Relaxed point defects in HgCd5S12Li12 (P-42m)

Each is one defect in a periodic cell, named by the atoms that it adds and removes. Nearby atoms may have rearranged, and its site needn't be the most stable one. Unless it was free, the lattice is the bulk crystal's, which may come from another functional.

Cd in place of one S atom (Cd21Hg4Li48S47, charge +1, atomic moments summing to 0.6 μB), loosely relaxed in r2SCAN+rVV10:
120
Lattice="11.4426 0 0 0 11.4426 0 0 0 17.602" pbc="T T T"
Cd 8.64 8.64 0.009
Hg 0.891 0.889 0.11
S 10 4.327 1.446
S 4.329 9.997 1.442
S 7.16 1.481 1.513
S 4.205 4.206 1.492
S 1.48 7.16 1.513
S 7.171 7.169 1.492
S 10.088 10.089 1.566
Cd 0.273 0.272 2.818
Cd 5.708 2.875 3.011
Cd 11.403 3.101 3.027
Cd 2.874 5.709 3.012
Cd 8.53 5.697 3.008
Cd 11.301 8.367 2.969
Cd 5.699 8.527 3.007
Cd 8.368 11.303 2.97
Cd 3.108 11.391 3.036
S 4.279 1.446 4.636
S 9.99 1.374 4.575
S 1.445 4.281 4.635
S 7.14 4.264 4.611
S 4.263 7.142 4.611
S 1.374 9.993 4.573
S 9.968 7.08 4.657
S 7.078 9.968 4.656
Li 8.561 2.843 5.924
Li 2.848 2.851 5.944
Li 5.706 5.707 5.898
Li 11.431 5.691 5.938
Li 8.539 8.541 5.918
Li 2.842 8.562 5.925
Li 5.69 11.432 5.938
Li 11.412 11.414 6.017
Li 2.831 0.004 6.064
Li 0.002 2.832 6.062
Li 5.729 2.866 6.06
Li 2.865 5.73 6.06
Li 8.546 5.677 6.066
Li 5.677 8.547 6.065
Li 11.379 8.532 6.054
Li 8.531 11.38 6.054
S 1.413 1.414 7.395
S 7.145 1.413 7.375
S 4.277 4.278 7.38
S 10.002 4.257 7.377
S 1.413 7.147 7.375
S 7.129 7.13 7.385
S 4.256 10.003 7.376
S 9.991 9.991 7.387
Li 8.573 2.845 8.812
Li 2.854 2.855 8.824
Li 5.712 2.851 8.807
Li 11.431 2.853 8.82
Li 2.85 5.713 8.806
Li 5.708 5.709 8.803
Li 8.571 5.707 8.807
Li 11.429 5.709 8.814
Li 2.845 8.574 8.812
Li 5.707 8.572 8.807
Li 8.562 8.563 8.812
Li 11.433 8.573 8.813
Li 2.851 11.432 8.82
Li 5.709 11.43 8.814
Li 8.571 11.434 8.813
Li 11.429 11.429 8.84
S 4.29 1.423 10.21
S 10.005 1.425 10.208
S 1.422 4.291 10.21
S 7.145 4.281 10.199
S 4.28 7.146 10.199
S 10.003 7.141 10.203
S 1.424 10.006 10.208
S 7.141 10.003 10.203
Li 5.728 2.851 11.545
Li 2.851 5.728 11.545
Li 8.573 5.713 11.547
Li 5.712 8.573 11.547
Li 2.857 0.001 11.557
Li 0.001 2.857 11.557
Li 11.434 8.58 11.551
Li 8.58 11.434 11.551
Li 0.002 0.002 11.71
Li 2.859 2.86 11.715
Li 8.581 2.857 11.7
Li 5.719 5.719 11.688
Li 11.436 5.728 11.717
Li 2.857 8.582 11.701
Li 8.574 8.574 11.705
Li 5.728 11.437 11.718
S 1.43 1.43 12.978
S 7.178 1.421 12.985
S 4.299 4.299 12.965
S 9.999 4.296 12.974
S 7.143 7.143 12.975
S 1.421 7.177 12.985
S 4.296 9.999 12.975
S 10.01 10.01 12.958
Cd 5.768 2.897 14.529
Cd 2.898 5.768 14.53
Cd 8.668 0.037 14.581
Cd 11.372 2.819 14.559
Cd 8.585 5.735 14.568
Cd 5.735 8.586 14.568
Cd 0.036 8.666 14.581
Cd 2.818 11.372 14.559
S 4.305 1.445 15.988
S 1.446 4.305 15.99
S 7.182 4.275 16.097
S 4.276 7.181 16.097
S 10.003 7.213 16.058
S 7.214 10.003 16.059
S 10.118 1.345 16.166
S 1.343 10.116 16.165
Hg 5.788 0.071 17.488
Cd 2.849 2.847 17.488
Cd 8.642 2.797 17.517
Hg 0.068 5.787 17.491
Cd 2.796 8.639 17.514
Hg 5.696 5.696 17.579

Cd in place of one S atom (Cd21Hg4Li48S47, charge +3, atomic moments summing to 0.5 μB), loosely relaxed in r2SCAN+rVV10:
120
Lattice="11.4426 0 0 0 11.4426 0 0 0 17.602" pbc="T T T"
Cd 8.494 2.906 0.052
Cd 2.907 8.493 0.051
S 9.98 4.37 1.447
S 4.37 9.98 1.447
S 7.105 1.456 1.544
S 1.457 7.105 1.545
S 7.195 7.198 1.536
S 4.317 4.318 1.572
S 10.111 10.11 1.553
Cd 0.314 0.315 2.843
Cd 11.364 8.366 3.01
Cd 8.366 11.363 3.009
Cd 5.724 2.884 3.082
Cd 2.885 5.724 3.082
Cd 8.526 5.716 3.056
Cd 5.715 8.526 3.056
Cd 11.259 3.263 3.165
Cd 3.261 11.262 3.165
S 10.046 1.388 4.541
S 1.387 10.046 4.541
S 7.171 4.27 4.64
S 4.269 7.171 4.64
S 4.281 1.464 4.674
S 1.464 4.282 4.674
S 9.987 7.111 4.655
S 7.111 9.987 4.655
Li 5.722 5.722 5.924
Li 8.555 8.556 5.943
Li 5.715 0.005 5.964
Li 2.861 2.861 5.999
Li 8.581 2.859 5.965
Li 0.004 5.716 5.964
Li 2.859 8.582 5.965
Li 2.856 0.037 6.124
Li 0.037 2.856 6.124
Li 5.752 2.885 6.104
Li 8.561 5.695 6.096
Li 2.884 5.752 6.104
Li 11.381 8.541 6.085
Li 5.696 8.561 6.096
Li 8.541 11.381 6.084
Li 11.434 11.434 6.057
S 1.419 1.42 7.412
S 7.17 1.424 7.377
S 4.289 4.289 7.39
S 10.017 4.271 7.379
S 7.146 7.146 7.389
S 1.424 7.17 7.377
S 4.271 10.018 7.379
S 10.009 10.009 7.385
Li 8.583 0.001 8.816
Li 2.864 2.865 8.835
Li 5.723 2.861 8.816
Li 8.582 2.859 8.825
Li 11.437 2.86 8.832
Li 2.861 5.724 8.816
Li 5.721 5.721 8.814
Li 8.579 5.72 8.814
Li 11.44 5.722 8.816
Li 0.001 8.584 8.816
Li 2.859 8.583 8.825
Li 5.72 8.579 8.814
Li 8.574 8.574 8.818
Li 2.86 11.437 8.831
Li 5.722 11.441 8.816
Li 11.437 11.437 8.854
S 4.29 1.428 10.207
S 10.011 1.432 10.216
S 1.428 4.29 10.207
S 7.152 4.292 10.206
S 4.292 7.152 10.206
S 10.012 7.153 10.204
S 1.431 10.011 10.216
S 7.153 10.012 10.204
Li 8.583 0.001 11.517
Li 5.712 2.87 11.52
Li 11.435 2.869 11.527
Li 2.869 5.713 11.52
Li 8.575 5.732 11.531
Li 0.001 8.583 11.517
Li 5.731 8.576 11.531
Li 2.868 11.436 11.526
Li 0 0.001 11.693
Li 2.859 2.859 11.699
Li 8.58 2.873 11.689
Li 5.722 5.723 11.698
Li 11.439 5.721 11.68
Li 2.873 8.58 11.69
Li 8.586 8.587 11.7
Li 5.72 11.439 11.68
S 7.144 1.436 12.946
S 1.436 7.144 12.946
S 1.422 1.423 12.978
S 4.288 4.288 12.978
S 10.007 4.306 12.976
S 7.154 7.155 12.98
S 4.305 10.007 12.976
S 10.024 10.024 12.984
Cd 5.733 2.855 14.509
Cd 11.428 2.858 14.491
Cd 2.855 5.732 14.509
Cd 8.558 5.714 14.542
Cd 11.44 8.533 14.483
Cd 5.713 8.558 14.542
Cd 2.858 11.428 14.491
Cd 8.533 11.439 14.483
S 4.262 1.411 16.04
S 1.41 4.262 16.041
S 9.877 1.547 16.055
S 7.141 4.268 16.07
S 4.268 7.14 16.07
S 9.972 7.211 16.055
S 1.548 9.876 16.054
S 7.211 9.97 16.055
Hg 11.248 11.246 16.985
Cd 3.197 3.197 17.322
Hg 5.817 0.036 17.474
Hg 0.038 5.817 17.474
Hg 5.795 5.794 17.553
Cd 8.583 8.583 17.597

Cd in place of one S atom (Cd21Hg4Li48S47, charge -1, atomic moments summing to 0.5 μB), relaxed in r2SCAN+rVV10:
120
Lattice="11.4426 0 0 0 11.4426 0 0 0 17.602" pbc="T T T"
Cd 8.595 2.833 0.01
Cd 2.827 8.6 0.01
Hg 5.645 5.649 0.072
Cd 8.76 8.76 0.115
S 7.193 7.19 1.442
S 10.274 10.274 1.443
S 4.116 4.117 1.471
S 9.921 4.393 1.482
S 4.397 9.915 1.483
S 7.183 1.433 1.58
S 1.432 7.184 1.58
Cd 1.17 1.162 1.938
Cd 5.656 2.816 3.031
Cd 2.816 5.659 3.031
Cd 8.517 5.774 3.035
Cd 5.778 8.512 3.035
Cd 11.401 8.685 3.025
Cd 8.684 11.401 3.024
Cd 11.236 3.07 3.175
Cd 3.078 11.228 3.178
S 7.116 4.285 4.606
S 4.286 7.115 4.607
S 10.005 7.156 4.619
S 7.157 10.003 4.619
S 4.348 1.414 4.734
S 1.416 4.346 4.733
S 9.921 1.433 4.754
S 1.435 9.919 4.755
Li 2.849 2.848 5.914
Li 5.704 5.703 5.901
Li 8.578 8.576 5.899
Li 11.427 11.426 5.91
Li 8.522 2.867 5.956
Li 8.569 5.717 6.026
Li 11.42 5.747 5.953
Li 2.868 8.52 5.958
Li 5.718 8.568 6.026
Li 5.749 11.419 5.953
Li 11.426 2.838 6.087
Li 5.728 2.852 6.078
Li 2.853 5.725 6.078
Li 11.434 8.545 6.081
Li 2.839 11.425 6.089
Li 8.547 11.432 6.081
S 1.422 1.422 7.414
S 7.135 1.423 7.447
S 4.286 4.285 7.409
S 9.99 4.292 7.407
S 1.424 7.134 7.447
S 7.139 7.138 7.381
S 4.293 9.989 7.408
S 9.995 9.995 7.411
Li 2.849 2.849 8.805
Li 5.704 2.854 8.814
Li 8.574 2.854 8.818
Li 11.433 2.852 8.812
Li 2.854 5.703 8.814
Li 5.714 5.714 8.793
Li 8.566 5.717 8.792
Li 11.43 5.707 8.814
Li 2.854 8.574 8.819
Li 5.718 8.566 8.792
Li 8.57 8.57 8.788
Li 11.434 8.58 8.81
Li 2.852 11.433 8.813
Li 5.707 11.43 8.815
Li 8.58 11.433 8.81
Li 11.434 11.434 8.804
S 4.27 1.421 10.213
S 10.016 1.428 10.214
S 1.421 4.271 10.213
S 7.139 4.293 10.202
S 4.292 7.139 10.202
S 9.995 7.148 10.195
S 1.427 10.017 10.214
S 7.147 9.995 10.196
Li 5.703 2.858 11.531
Li 2.856 5.704 11.532
Li 8.56 5.731 11.54
Li 5.729 8.562 11.54
Li 11.432 8.583 11.525
Li 8.582 11.433 11.525
Li 2.849 0.001 11.567
Li -0.001 2.85 11.566
Li 0.004 0.006 11.72
Li 2.847 2.849 11.723
Li 8.575 2.865 11.684
Li 5.715 5.717 11.69
Li 11.427 5.719 11.667
Li 2.864 8.577 11.684
Li 8.569 8.571 11.683
Li 5.716 11.428 11.668
S 7.137 1.423 12.9
S 9.976 4.333 12.934
S 1.421 7.139 12.9
S 4.331 9.977 12.936
S 9.996 9.997 12.928
S 1.428 1.429 13.017
S 4.293 4.295 12.957
S 7.142 7.144 12.965
Cd 5.794 2.894 14.522
Cd 2.895 5.798 14.522
Cd 11.397 8.522 14.508
Cd 8.519 11.396 14.506
Cd 11.379 2.939 14.551
Cd 8.56 5.733 14.592
Cd 5.733 8.563 14.592
Cd 2.933 11.377 14.553
S 9.863 1.479 15.936
S 1.469 9.871 15.943
S 4.393 1.417 15.995
S 1.416 4.398 15.994
S 7.15 4.292 16.102
S 4.29 7.156 16.103
S 9.956 7.203 16.082
S 7.201 9.959 16.085
Hg 0.763 0.777 16.891
Cd 2.712 2.716 17.42
Hg 5.787 0.014 17.598
Hg 0.01 5.793 17.597

Cd in place of one Li atom (Cd21Hg4Li47S48, charge +1), loosely relaxed in r2SCAN+rVV10:
120
Lattice="11.4426 0 0 0 11.4426 0 0 0 17.602" pbc="T T T"
Cd 2.862 2.861 0.003
Cd 8.581 8.581 0.013
S 1.435 1.436 1.526
S 7.178 1.414 1.516
S 4.283 4.286 1.527
S 9.988 4.3 1.515
S 1.418 7.175 1.515
S 7.153 7.156 1.537
S 4.302 9.987 1.516
S 10.007 10.008 1.537
Cd 11.357 2.807 2.967
Cd 5.803 2.913 2.967
Cd 8.593 5.738 3.034
Cd 2.915 5.8 2.968
Cd 5.738 8.593 3.034
Cd 11.422 8.569 3.034
Cd 2.807 11.357 2.968
Cd 8.569 11.421 3.033
S 4.4 1.318 4.532
S 1.317 4.402 4.532
S 10.002 1.426 4.632
S 7.159 4.293 4.633
S 10.012 7.149 4.643
S 4.293 7.159 4.633
S 1.426 10.003 4.631
S 7.149 10.012 4.642
Cd 2.86 2.859 5.781
Li 8.58 2.859 5.915
Li 5.746 5.746 5.887
Li 2.859 8.58 5.914
Li 8.581 8.581 5.912
Li 11.413 11.414 5.884
Li 5.806 2.85 6.033
Li 11.354 2.868 6.032
Li 2.85 5.805 6.034
Li 11.408 5.754 5.977
Li 2.867 11.353 6.033
Li 5.753 11.407 5.975
Li 8.582 5.725 6.054
Li 5.726 8.582 6.053
Li 11.437 8.58 6.054
Li 8.579 11.436 6.053
S 1.413 1.412 7.39
S 7.153 1.428 7.4
S 4.306 4.306 7.391
S 10.008 4.292 7.401
S 7.148 7.149 7.392
S 1.427 7.153 7.401
S 4.292 10.008 7.4
S 10.012 10.013 7.391
Li 5.741 2.839 8.826
Li 8.58 2.86 8.816
Li 11.42 2.881 8.826
Li 2.84 5.741 8.826
Li 8.583 5.724 8.811
Li 11.437 5.726 8.828
Li 5.759 5.759 8.843
Li 2.86 8.581 8.816
Li 5.724 8.584 8.811
Li 8.581 8.581 8.809
Li 11.437 8.578 8.811
Li 2.878 11.422 8.824
Li 5.725 11.436 8.827
Li 8.578 11.438 8.811
Li 11.403 11.404 8.841
Li 2.859 2.859 8.867
S 4.288 1.432 10.21
S 10.015 1.43 10.209
S 1.431 4.288 10.211
S 7.146 4.29 10.209
S 4.289 7.147 10.209
S 10.01 7.152 10.212
S 1.429 10.016 10.208
S 7.151 10.011 10.212
Li 0 2.857 11.561
Li 5.719 2.862 11.562
Li 2.862 5.72 11.562
Li 8.58 5.722 11.554
Li 5.722 8.58 11.554
Li 11.44 8.582 11.553
Li 2.858 11.441 11.56
Li 8.582 11.441 11.553
Li 0.001 0 11.716
Li 2.86 2.86 11.729
Li 8.581 2.86 11.712
Li 5.719 5.719 11.718
Li 11.438 5.724 11.714
Li 2.86 8.581 11.712
Li 8.581 8.581 11.708
Li 5.724 11.438 11.713
S 1.429 1.428 12.979
S 7.15 1.429 12.976
S 4.29 4.291 12.98
S 10.012 4.291 12.975
S 1.429 7.151 12.976
S 7.151 7.15 12.974
S 4.292 10.012 12.975
S 10.012 10.012 12.973
Cd 5.721 2.859 14.565
Cd 11.441 2.86 14.564
Cd 2.858 5.72 14.564
Cd 8.582 5.723 14.563
Cd 5.723 8.58 14.563
Cd 11.438 8.582 14.562
Cd 2.862 11.441 14.564
Cd 8.58 11.437 14.563
S 9.992 1.448 16.076
S 4.265 1.455 16.076
S 1.455 4.262 16.077
S 7.169 4.271 16.074
S 4.271 7.168 16.075
S 9.985 7.178 16.076
S 1.448 9.992 16.074
S 7.177 9.984 16.077
Hg 5.72 -0.001 17.552
Cd 8.582 2.861 17.594
Hg -0.001 5.719 17.551
Hg 5.732 5.732 17.56
Cd 2.861 8.582 17.593
Hg 11.43 11.43 17.559
